Relaxed surfaces of ZrNb3C4 (R-3m)

Miller indices refer to the conventional cell with roughly a = 3.2 Å, c = 31.6 Å. A slab's termination, or an adsorbate's site, needn't be the most stable one. Unless it was free, the lattice is the bulk crystal's, which may come from another functional.

A (01-18) slab (16 C, 12 Nb and 4 Zr atoms), relaxed in r2SCAN:
32
Lattice="3.2049 0 0 0 12.8317 0 0 0 21.9034" pbc="T T F"
C 0 3.132 7.482
C 0 6.537 7.538
Zr 1.602 4.846 7.552
C 0 9.659 7.579
C 0 12.813 7.552
Nb 1.602 1.557 7.677
Nb 1.602 8.095 7.737
Nb 1.602 11.238 7.745
C 1.602 1.56 9.733
Zr 0 3.25 9.837
C 1.602 4.893 9.762
C 1.602 8.064 9.774
C 1.602 11.227 9.797
Nb 0 6.447 9.879
Nb 0 9.663 9.905
Nb 0 12.795 9.866
Nb 1.602 4.888 12.037
Nb 1.602 8.02 11.999
Nb 1.602 11.236 12.024
Zr 1.602 1.601 12.066
C 0 6.456 12.107
C 0 9.619 12.129
C 0 12.79 12.141
C 0 3.291 12.171
Nb 0 3.294 14.227
Nb 0 6.445 14.159
Nb 0 9.588 14.167
C 1.602 8.023 14.324
Zr 0 0.005 14.351
C 1.602 1.719 14.421
C 1.602 4.869 14.352
C 1.602 11.146 14.365

A (01-18) slab with O added as an adsorbate (32 C, 24 Nb, 1 O and 8 Zr atoms), relaxed in r2SCAN with the first 32 atoms held:
65
Lattice="6.4098 0 0 0 12.8317 0 0 0 21.9034" pbc="T T F"
C 0 3.132 6.232
C 3.205 3.132 6.232
Zr 1.602 4.846 6.302
Zr 4.807 4.846 6.302
C 0 6.537 6.288
C 3.205 6.537 6.288
C 0 9.659 6.329
C 3.205 9.659 6.329
C 0 12.813 6.302
C 3.205 12.813 6.302
Nb 1.602 1.557 6.427
Nb 4.807 1.557 6.427
Nb 1.602 8.095 6.487
Nb 4.807 8.095 6.487
Nb 1.602 11.238 6.495
Nb 4.807 11.238 6.495
C 1.602 1.56 8.483
C 4.807 1.56 8.483
C 1.602 4.893 8.512
C 4.807 4.893 8.512
C 1.602 8.064 8.524
C 4.807 8.064 8.524
C 1.602 11.227 8.547
C 4.807 11.227 8.547
Zr 0 3.25 8.587
Zr 3.205 3.25 8.587
Nb 0 6.447 8.629
Nb 3.205 6.447 8.629
Nb 0 12.795 8.616
Nb 3.205 12.795 8.616
Nb 0 9.663 8.655
Nb 3.205 9.663 8.655
Nb 1.602 8.028 10.739
Nb 4.807 8.026 10.736
Zr 4.807 1.589 10.828
Nb 1.603 4.888 10.782
Nb 4.807 4.89 10.782
C 3.207 6.46 10.85
C 6.408 6.46 10.85
Nb 1.603 11.245 10.782
Nb 4.807 11.243 10.77
Zr 1.603 1.58 10.863
C 0.002 3.296 10.914
C 3.203 3.296 10.914
C -0.001 9.616 10.868
C 3.206 9.616 10.868
C 3.208 12.787 10.899
C 6.407 12.787 10.899
Nb 0.002 6.465 12.903
Nb 3.203 6.465 12.903
Nb 0.001 9.581 12.903
Nb 3.204 9.581 12.903
Nb 3.242 3.361 12.962
Nb 6.373 3.362 12.962
C 1.603 4.9 13.091
C 4.807 4.89 13.121
C 1.603 8.029 13.06
C 4.807 8.035 13.081
C 1.603 11.104 13.056
C 4.808 11.167 13.115
C 4.808 1.745 13.189
Zr 0.007 12.815 13.159
Zr 3.198 12.815 13.159
C 1.603 1.769 13.272
O 1.603 0.894 14.381

A (01-18) slab with O added as an adsorbate (32 C, 24 Nb, 1 O and 8 Zr atoms), relaxed in r2SCAN with the first 32 atoms held:
65
Lattice="6.4098 0 0 0 12.8317 0 0 0 21.9034" pbc="T T F"
C 0 3.132 6.232
C 3.205 3.132 6.232
Zr 1.602 4.846 6.302
Zr 4.807 4.846 6.302
C 0 6.537 6.288
C 3.205 6.537 6.288
C 0 9.659 6.329
C 3.205 9.659 6.329
C 0 12.813 6.302
C 3.205 12.813 6.302
Nb 1.602 1.557 6.427
Nb 4.807 1.557 6.427
Nb 1.602 8.095 6.487
Nb 4.807 8.095 6.487
Nb 1.602 11.238 6.495
Nb 4.807 11.238 6.495
C 1.602 1.56 8.483
C 4.807 1.56 8.483
C 1.602 4.893 8.512
C 4.807 4.893 8.512
C 1.602 8.064 8.524
C 4.807 8.064 8.524
C 1.602 11.227 8.547
C 4.807 11.227 8.547
Zr 0 3.25 8.587
Zr 3.205 3.25 8.587
Nb 0 6.447 8.629
Nb 3.205 6.447 8.629
Nb 0 12.795 8.616
Nb 3.205 12.795 8.616
Nb 0 9.663 8.655
Nb 3.205 9.663 8.655
Zr 1.599 1.608 10.817
Zr 4.81 1.608 10.817
Nb 1.551 4.924 10.8
Nb 4.859 4.924 10.8
Nb 1.544 7.989 10.762
Nb 4.866 7.989 10.762
Nb 1.594 11.239 10.779
Nb 4.816 11.239 10.779
C 0 3.3 10.918
C 3.205 3.298 10.923
C 0 6.453 10.867
C 3.205 6.464 10.866
C 0 9.622 10.882
C 3.205 9.618 10.878
C 0 12.797 10.895
C 3.205 12.79 10.886
Nb 3.205 6.457 12.928
Nb 0 9.585 12.926
Nb 3.205 9.595 12.906
Nb 0 3.3 12.985
Nb 3.205 3.304 12.964
Zr 0 0.01 13.109
Zr 3.205 0.011 13.099
C 1.616 4.866 13.097
C 4.793 4.866 13.097
C 1.614 8.039 13.073
C 4.796 8.039 13.073
C 1.603 11.153 13.104
C 4.807 11.153 13.104
C 1.602 1.728 13.166
C 4.808 1.728 13.166
Nb 0 6.458 13.544
O 0 6.475 15.257
